Relaxed surfaces of Tl2Si2O7 (C2/m)

Miller indices refer to the conventional cell with roughly a = 6.8 Å, b = 8.8 Å, c = 4.8 Å, beta = 102.8°. A slab's termination, or an adsorbate's site, needn't be the most stable one. Unless it was free, the lattice is the bulk crystal's, which may come from another functional.

A (110) slab (14 O, 4 Si and 4 Tl atoms), relaxed in r2SCAN:
22
Lattice="4.7408 0 0 0.7677 5.5525 0 0 0 23.8843" pbc="T T F"
O 2.18 1.697 7.081
O 4.525 5.021 7.27
Tl 0.853 3.237 7.682
Si 3.091 0.744 8.075
O 4.221 1.742 8.755
O 2.154 0.163 9.273
O 1.517 3.5 9.76
Si 2.386 4.709 10.43
Tl 4.752 2.119 10.888
O 3.627 4.041 11.235
O 0.72 0.095 11.421
O 3.253 1.38 12.464
O 1.114 2.987 12.649
Tl 4.729 4.908 12.996
Si 2.355 2.319 13.454
O 3.224 3.528 14.124
O 1.819 1.312 14.611
O 5.261 5.285 15.129
Si 0.883 0.731 15.81
Tl 3.888 3.79 16.203
O 4.956 2.007 16.614
O 2.56 5.33 16.803

A (130) slab (28 O, 8 Si and 8 Tl atoms), relaxed in r2SCAN:
44
Lattice="4.7408 0 0 2.3031 11.0177 0 0 0 24.5614" pbc="T T F"
O 6.011 6.51 6.859
O 2.213 3.113 7.528
O 3.321 9.717 7.606
Tl 2.139 8.078 7.725
Tl 1.137 4.764 8.042
O 2.185 0.709 8.795
Si 2.656 2.258 8.827
O 4.253 2.274 9.036
O 4.19 5.456 9.006
Si 4.109 10.139 8.964
O 5.386 9.169 9.182
O 2.714 7.319 9.89
O 1.922 2.988 10.151
O 3.174 10.126 10.301
Si 3.789 6.206 10.381
Tl 4.748 1.075 10.686
Tl 6.293 8.66 11.196
O 3.055 5.102 11.329
O 4.94 6.815 11.364
Si 2.487 3.615 11.578
O 5.741 10.68 11.912
O 3.574 2.523 12.052
O 1.166 1.018 12.51
O 1.303 3.879 12.649
Si 4.557 10.944 12.983
O 2.104 7.744 13.198
O 3.988 9.457 13.232
Tl 5.492 5.899 13.365
Tl 4.734 2.466 13.876
Si 3.254 8.354 14.18
O 3.87 4.433 14.261
O 2.818 0.554 14.411
O 4.329 7.24 14.672
O 1.657 5.39 15.379
O 0.488 1.268 15.526
Si 2.934 4.42 15.598
O 2.853 9.103 15.555
Si 2.085 1.284 15.734
O 2.556 2.832 15.767
Tl 5.907 9.795 16.519
Tl 4.905 6.481 16.837
O 2.528 0.429 17.033
O 3.723 4.842 16.956
O 5.774 8.049 17.703
